Relaxed structures from a DFT study of the step Ge2H6(g) → Ge2H5* + H* (at neighbouring atoms of two dimers in one row (bare Si and bare Si)) on clean Si(001)-2×1

They can include metastable forms, forms that only their symmetry keeps from distorting, and reference structures, such as a clean host or a free molecule. Many lattices were held, and may come from another functional. Learned potentials proposed many of the starting structures, and made any amorphous part.

A slab (2 Ge, 38 H and 112 Si atoms), relaxed in r2SCAN+rVV10 with the first 64 atoms held:
152
Lattice="15.3748 0 0 0 15.3748 0 0 0 23" pbc="T T F"
H 1.922 0.789 4.75
H 5.766 0.789 4.75
H 9.609 0.789 4.75
H 13.453 0.789 4.75
H 1.922 3.055 4.75
H 5.766 3.055 4.75
H 9.609 3.055 4.75
H 13.453 3.055 4.75
H 1.922 4.633 4.75
H 5.766 4.633 4.75
H 9.609 4.633 4.75
H 13.453 4.633 4.75
H 1.922 6.899 4.75
H 5.766 6.899 4.75
H 9.609 6.899 4.75
H 13.453 6.899 4.75
H 1.922 8.476 4.75
H 5.766 8.476 4.75
H 9.609 8.476 4.75
H 13.453 8.476 4.75
H 1.922 10.742 4.75
H 5.766 10.742 4.75
H 9.609 10.742 4.75
H 13.453 10.742 4.75
H 1.922 12.32 4.75
H 5.766 12.32 4.75
H 9.609 12.32 4.75
H 13.453 12.32 4.75
H 1.922 14.586 4.75
H 5.766 14.586 4.75
H 9.609 14.586 4.75
H 13.453 14.586 4.75
Si 1.922 1.922 5.718
Si 5.766 1.922 5.718
Si 9.609 1.922 5.718
Si 13.453 1.922 5.718
Si 1.922 5.766 5.718
Si 5.766 5.766 5.718
Si 9.609 5.766 5.718
Si 13.453 5.766 5.718
Si 1.922 9.609 5.718
Si 5.766 9.609 5.718
Si 9.609 9.609 5.718
Si 13.453 9.609 5.718
Si 1.922 13.453 5.718
Si 5.766 13.453 5.718
Si 9.609 13.453 5.718
Si 13.453 13.453 5.718
Si 0 1.922 7.077
Si 3.844 1.922 7.077
Si 7.687 1.922 7.077
Si 11.531 1.922 7.077
Si 0 5.766 7.077
Si 3.844 5.766 7.077
Si 7.687 5.766 7.077
Si 11.531 5.766 7.077
Si 0 9.609 7.077
Si 3.844 9.609 7.077
Si 7.687 9.609 7.077
Si 11.531 9.609 7.077
Si 0 13.453 7.077
Si 3.844 13.453 7.077
Si 7.687 13.453 7.077
Si 11.531 13.453 7.077
Si 3.865 -0.001 8.438
Si 7.632 -0.001 8.439
Si 11.541 0.002 8.44
Si 15.308 -0.001 8.433
Si 3.9 3.841 8.423
Si 7.666 3.845 8.428
Si 11.589 3.845 8.431
Si 15.357 3.842 8.428
Si 3.862 7.688 8.431
Si 7.631 7.688 8.428
Si 11.554 7.687 8.428
Si 15.314 7.687 8.427
Si 3.908 11.533 8.426
Si 7.676 11.531 8.438
Si 11.59 11.529 8.434
Si 15.361 11.533 8.431
Si 1.95 3.84 9.683
Si 9.63 3.844 9.689
Si 1.893 7.689 9.684
Si 9.59 7.709 9.682
Si 1.956 11.534 9.685
Si 9.64 11.542 9.705
Si 1.89 15.372 9.686
Si 9.581 15.366 9.713
Si 5.784 3.829 9.874
Si 13.482 3.833 9.88
Si 5.743 7.694 9.88
Si 13.43 7.691 9.882
Si 5.788 11.542 9.882
Si 13.484 11.54 9.881
Si 5.744 15.364 9.897
Si 13.42 15.368 9.892
Si 1.921 1.92 11.009
Si 9.611 1.931 11.025
Si 1.92 5.764 11.004
Si 9.625 5.782 10.985
Si 1.921 9.61 11.009
Si 9.61 9.611 11.018
Si 1.924 13.452 11.017
Si 9.601 13.454 11.049
Si 5.764 1.918 11.295
Si 13.449 1.918 11.297
Si 5.733 5.756 11.26
Si 13.468 5.757 11.273
Si 5.758 9.619 11.281
Si 13.456 9.618 11.278
Si 5.791 13.447 11.316
Si 13.436 13.45 11.305
Si 0.104 1.811 12.545
Si 3.735 2.024 12.543
Si 11.434 5.642 12.502
Si 3.728 5.655 12.543
Si 7.77 5.77 12.474
Si 0.109 5.866 12.539
Si 0.103 9.508 12.536
Si 3.738 9.722 12.543
Si 7.793 9.672 12.506
Si 11.432 9.772 12.516
Si 3.748 13.344 12.545
Si 0.099 13.557 12.543
Si 7.784 1.789 12.562
Si 11.422 2.005 12.553
Si 11.423 13.308 12.583
Si 7.825 13.473 12.566
Si 0.99 3.838 13.277
Si 8.706 3.792 13.28
Si 2.854 7.692 13.271
Si 0.987 11.534 13.28
Si 10.539 15.34 13.284
Si 2.857 15.368 13.278
Si 10.793 7.708 13.386
Si 8.414 7.704 13.639
Si 8.484 11.542 13.765
Si 3.216 3.839 14.002
Si 10.925 3.848 13.987
Si 0.627 7.689 13.989
Si 3.212 11.533 14.002
Si 8.316 15.336 13.967
Si 0.631 15.37 13.998
Si 10.912 11.506 14.063
H 11.281 7.729 15.041
H 7.815 11.503 15.102
Ge 8.237 7.62 16.016
Ge 10.593 7.566 16.549
H 7.606 6.344 16.574
H 7.618 8.843 16.689
H 11.219 6.237 16.964
H 11.258 8.745 17.255

A slab (2 Ge, 38 H and 112 Si atoms), relaxed in rev-vdW-DF2 with the first 64 atoms held:
152
Lattice="15.3748 0 0 0 15.3748 0 0 0 23" pbc="T T F"
H 1.922 0.789 4.75
H 5.766 0.789 4.75
H 9.609 0.789 4.75
H 13.453 0.789 4.75
H 1.922 3.055 4.75
H 5.766 3.055 4.75
H 9.609 3.055 4.75
H 13.453 3.055 4.75
H 1.922 4.633 4.75
H 5.766 4.633 4.75
H 9.609 4.633 4.75
H 13.453 4.633 4.75
H 1.922 6.899 4.75
H 5.766 6.899 4.75
H 9.609 6.899 4.75
H 13.453 6.899 4.75
H 1.922 8.476 4.75
H 5.766 8.476 4.75
H 9.609 8.476 4.75
H 13.453 8.476 4.75
H 1.922 10.742 4.75
H 5.766 10.742 4.75
H 9.609 10.742 4.75
H 13.453 10.742 4.75
H 1.922 12.32 4.75
H 5.766 12.32 4.75
H 9.609 12.32 4.75
H 13.453 12.32 4.75
H 1.922 14.586 4.75
H 5.766 14.586 4.75
H 9.609 14.586 4.75
H 13.453 14.586 4.75
Si 1.922 1.922 5.718
Si 5.766 1.922 5.718
Si 9.609 1.922 5.718
Si 13.453 1.922 5.718
Si 1.922 5.766 5.718
Si 5.766 5.766 5.718
Si 9.609 5.766 5.718
Si 13.453 5.766 5.718
Si 1.922 9.609 5.718
Si 5.766 9.609 5.718
Si 9.609 9.609 5.718
Si 13.453 9.609 5.718
Si 1.922 13.453 5.718
Si 5.766 13.453 5.718
Si 9.609 13.453 5.718
Si 13.453 13.453 5.718
Si 0 1.922 7.077
Si 3.844 1.922 7.077
Si 7.687 1.922 7.077
Si 11.531 1.922 7.077
Si 0 5.766 7.077
Si 3.844 5.766 7.077
Si 7.687 5.766 7.077
Si 11.531 5.766 7.077
Si 0 9.609 7.077
Si 3.844 9.609 7.077
Si 7.687 9.609 7.077
Si 11.531 9.609 7.077
Si 0 13.453 7.077
Si 3.844 13.453 7.077
Si 7.687 13.453 7.077
Si 11.531 13.453 7.077
Si 3.865 -0.001 8.449
Si 15.308 -0.001 8.446
Si 3.899 3.841 8.436
Si 7.667 3.844 8.44
Si 11.59 3.844 8.443
Si 15.358 3.842 8.44
Si 3.861 7.688 8.443
Si 7.632 7.688 8.442
Si 11.553 7.687 8.44
Si 15.314 7.687 8.44
Si 3.907 11.533 8.44
Si 7.675 11.531 8.449
Si 11.591 11.53 8.446
Si 15.362 11.533 8.443
Si 7.632 -0.001 8.452
Si 11.541 0.002 8.451
Si 1.948 3.84 9.71
Si 9.63 3.842 9.713
Si 1.894 7.689 9.711
Si 9.591 7.709 9.709
Si 1.955 11.533 9.712
Si 9.64 11.542 9.726
Si 1.892 15.372 9.712
Si 9.583 15.364 9.739
Si 5.785 3.828 9.89
Si 13.484 3.833 9.898
Si 5.743 7.695 9.899
Si 13.428 7.691 9.902
Si 5.79 11.543 9.902
Si 13.486 11.542 9.899
Si 5.743 15.361 9.916
Si 13.419 15.368 9.911
Si 1.921 1.92 11.048
Si 1.918 5.764 11.042
Si 9.626 5.779 11.023
Si 1.921 9.61 11.049
Si 9.612 1.931 11.061
Si 9.612 9.612 11.054
Si 1.925 13.452 11.055
Si 9.602 13.451 11.084
Si 5.764 1.918 11.32
Si 13.45 1.918 11.323
Si 5.73 5.754 11.283
Si 13.468 5.756 11.299
Si 5.757 9.62 11.308
Si 13.456 9.621 11.305
Si 5.793 13.447 11.346
Si 13.435 13.451 11.332
Si 11.44 5.625 12.544
Si 7.762 5.762 12.515
Si 7.789 9.677 12.547
Si 0.099 1.802 12.589
Si 7.779 1.776 12.604
Si 3.742 2.033 12.586
Si 11.429 2.014 12.598
Si 3.733 5.645 12.588
Si 0.101 5.876 12.584
Si 0.096 9.499 12.581
Si 3.744 9.731 12.589
Si 11.437 9.788 12.56
Si 3.754 13.333 12.59
Si 11.426 13.301 12.626
Si 7.824 13.48 12.611
Si 0.094 13.567 12.586
Si 0.99 3.838 13.323
Si 8.713 3.783 13.33
Si 2.853 7.692 13.318
Si 0.987 11.534 13.326
Si 10.535 15.343 13.327
Si 2.857 15.367 13.323
Si 10.804 7.706 13.421
Si 8.415 7.703 13.679
Si 8.485 11.547 13.818
Si 3.233 3.838 14.092
Si 10.951 3.846 14.082
Si 0.608 7.689 14.079
Si 3.229 11.533 14.093
Si 8.297 15.334 14.058
Si 0.614 15.37 14.087
Si 10.928 11.51 14.151
H 11.28 7.72 15.106
H 7.799 11.503 15.162
Ge 8.225 7.617 16.07
H 7.599 6.325 16.635
Ge 10.596 7.584 16.634
H 7.59 8.844 16.751
H 11.239 6.258 17.08
H 11.26 8.788 17.325

A slab (2 Ge, 38 H and 112 Si atoms), relaxed in PBEsol with the first 64 atoms held:
152
Lattice="15.3748 0 0 0 15.3748 0 0 0 23" pbc="T T F"
H 1.922 0.789 4.75
H 5.766 0.789 4.75
H 9.609 0.789 4.75
H 13.453 0.789 4.75
H 1.922 3.055 4.75
H 5.766 3.055 4.75
H 9.609 3.055 4.75
H 13.453 3.055 4.75
H 1.922 4.633 4.75
H 5.766 4.633 4.75
H 9.609 4.633 4.75
H 13.453 4.633 4.75
H 1.922 6.899 4.75
H 5.766 6.899 4.75
H 9.609 6.899 4.75
H 13.453 6.899 4.75
H 1.922 8.476 4.75
H 5.766 8.476 4.75
H 9.609 8.476 4.75
H 13.453 8.476 4.75
H 1.922 10.742 4.75
H 5.766 10.742 4.75
H 9.609 10.742 4.75
H 13.453 10.742 4.75
H 1.922 12.32 4.75
H 5.766 12.32 4.75
H 9.609 12.32 4.75
H 13.453 12.32 4.75
H 1.922 14.586 4.75
H 5.766 14.586 4.75
H 9.609 14.586 4.75
H 13.453 14.586 4.75
Si 1.922 1.922 5.718
Si 5.766 1.922 5.718
Si 9.609 1.922 5.718
Si 13.453 1.922 5.718
Si 1.922 5.766 5.718
Si 5.766 5.766 5.718
Si 9.609 5.766 5.718
Si 13.453 5.766 5.718
Si 1.922 9.609 5.718
Si 5.766 9.609 5.718
Si 9.609 9.609 5.718
Si 13.453 9.609 5.718
Si 1.922 13.453 5.718
Si 5.766 13.453 5.718
Si 9.609 13.453 5.718
Si 13.453 13.453 5.718
Si 0 1.922 7.077
Si 3.844 1.922 7.077
Si 7.687 1.922 7.077
Si 11.531 1.922 7.077
Si 0 5.766 7.077
Si 3.844 5.766 7.077
Si 7.687 5.766 7.077
Si 11.531 5.766 7.077
Si 0 9.609 7.077
Si 3.844 9.609 7.077
Si 7.687 9.609 7.077
Si 11.531 9.609 7.077
Si 0 13.453 7.077
Si 3.844 13.453 7.077
Si 7.687 13.453 7.077
Si 11.531 13.453 7.077
Si 3.865 -0.001 8.437
Si 7.626 -0.001 8.439
Si 11.539 0.002 8.438
Si 15.302 -0.001 8.433
Si 3.905 3.841 8.423
Si 7.667 3.845 8.428
Si 11.594 3.845 8.433
Si 15.358 3.842 8.428
Si 3.862 7.688 8.431
Si 7.626 7.688 8.43
Si 11.554 7.687 8.427
Si 15.307 7.687 8.428
Si 3.915 11.533 8.427
Si 7.679 11.531 8.438
Si 11.595 11.529 8.436
Si 15.363 11.533 8.431
Si 1.951 3.84 9.683
Si 9.631 3.847 9.691
Si 1.891 7.689 9.684
Si 9.588 7.71 9.681
Si 1.959 11.535 9.685
Si 9.644 11.541 9.708
Si 1.889 15.371 9.685
Si 9.578 15.367 9.713
Si 5.788 3.828 9.872
Si 13.486 3.834 9.881
Si 5.739 7.696 9.882
Si 13.424 7.691 9.884
Si 5.795 11.543 9.882
Si 13.489 11.54 9.882
Si 5.74 15.362 9.898
Si 13.415 15.368 9.891
Si 1.921 1.92 11.013
Si 9.611 1.933 11.028
Si 1.918 5.764 11.008
Si 9.621 5.785 10.991
Si 1.921 9.611 11.012
Si 9.61 9.607 11.026
Si 1.924 13.453 11.022
Si 9.602 13.456 11.052
Si 5.764 1.918 11.291
Si 13.45 1.917 11.293
Si 5.726 5.754 11.254
Si 13.467 5.757 11.272
Si 5.755 9.622 11.28
Si 13.456 9.619 11.278
Si 5.794 13.447 11.316
Si 13.436 13.451 11.301
Si 0.102 1.792 12.544
Si 3.738 2.04 12.542
Si 3.728 5.636 12.544
Si 11.434 5.622 12.502
Si 7.76 5.769 12.473
Si 0.104 5.882 12.539
Si 0.1 9.491 12.536
Si 3.738 9.741 12.543
Si 7.788 9.677 12.507
Si 11.435 9.789 12.52
Si 3.752 13.326 12.543
Si 0.095 13.575 12.542
Si 7.78 1.766 12.559
Si 11.427 2.02 12.552
Si 11.427 13.296 12.582
Si 7.825 13.487 12.569
Si 1.002 3.836 13.23
Si 8.724 3.78 13.231
Si 2.842 7.692 13.222
Si 0.999 11.535 13.234
Si 10.524 15.34 13.232
Si 2.844 15.366 13.231
Si 10.788 7.707 13.356
Si 8.416 7.705 13.635
Si 8.494 11.55 13.757
Si 3.212 3.837 14.03
Si 10.927 3.846 14.015
Si 0.631 7.688 14.013
Si 3.209 11.534 14.028
Si 8.318 15.334 13.996
Si 0.633 15.369 14.024
Si 10.911 11.511 14.083
H 11.291 7.727 15.038
H 7.822 11.507 15.109
Ge 8.249 7.626 16.014
Ge 10.6 7.554 16.545
H 7.599 6.356 16.582
H 7.641 8.868 16.68
H 11.215 6.211 16.96
H 11.266 8.73 17.272
